Relaxed crystal structures

Li2ZnGe (F-43m), relaxed in PBE:
{"group": "F-43m", "cell": {"a": 6.167}, "sites": [["Ge", "4a", 0, 0, 0], ["Zn", "4c", 0.25, 0.25, 0.25], ["Li", "4b", 0.5, 0.5, 0.5], ["Li", "4d", 0.75, 0.75, 0.75]]}

Li7ZnSi (P3m1), relaxed in PBE:
{"group": "P3m1", "cell": {"a": 4.436, "c": 8.283}, "sites": [["Si", "1b", "1/3", "2/3", 0.228], ["Zn", "1c", "2/3", "1/3", 0.7633], ["Li", "1a", 0, 0, 0.0376], ["Li", "1a", 0, 0, 0.3321], ["Li", "1a", 0, 0, 0.6925], ["Li", "1b", "1/3", "2/3", 0.5496], ["Li", "1b", "1/3", "2/3", 0.9054], ["Li", "1c", "2/3", "1/3", 0.4096], ["Li", "1c", "2/3", "1/3", 0.1095]]}

Li15Zn2Si3 (R-3m), relaxed in PBE:
{"group": "R-3m", "cell": {"a": 4.417, "c": 53.865}, "sites": [["Si", "3a", 0, 0, 0], ["Si", "6c", 0, 0, 0.2015], ["Zn", "6c", 0, 0, 0.4007], ["Li", "6c", 0, 0, 0.0491], ["Li", "6c", 0, 0, 0.105], ["Li", "6c", 0, 0, 0.1516], ["Li", "6c", 0, 0, 0.2495], ["Li", "6c", 0, 0, 0.3039], ["Li", "6c", 0, 0, 0.3493], ["Li", "6c", 0, 0, 0.4526], ["Li", "3b", 0, 0, 0.5]]}

Li2ZnSn (F-43m), relaxed in PBE:
{"group": "F-43m", "cell": {"a": 6.523}, "sites": [["Sn", "4a", 0, 0, 0], ["Zn", "4c", 0.25, 0.25, 0.25], ["Li", "4b", 0.5, 0.5, 0.5], ["Li", "4d", 0.75, 0.75, 0.75]]}

Li7ZnSi (P-3m1), relaxed in PBE:
{"group": "P-3m1", "cell": {"a": 4.452, "c": 16.424}, "sites": [["Zn", "2d", "1/3", "2/3", 0.0313], ["Li", "2c", 0, 0, 0.0783], ["Li", "2d", "2/3", "1/3", 0.1266], ["Li", "2d", "1/3", "2/3", 0.2059], ["Li", "2c", 0, 0, 0.2674], ["Li", "2d", "2/3", "1/3", 0.3169], ["Si", "2d", "1/3", "2/3", 0.3679], ["Li", "2c", 0, 0, 0.4127], ["Li", "2d", "2/3", "1/3", 0.4681]]}

Li7ZnB2 (P-6), relaxed in PBE:
{"group": "P-6", "cell": {"a": 7.397, "c": 3.144}, "sites": [["B", "2g", 0, 0, 0.249], ["Zn", "1d", "1/3", "2/3", 0.5], ["Li", "1e", "2/3", "1/3", 0], ["Li", "3j", 0.2856, 0.3395, 0], ["Li", "3k", 0.7142, 0.6788, 0.5]]}
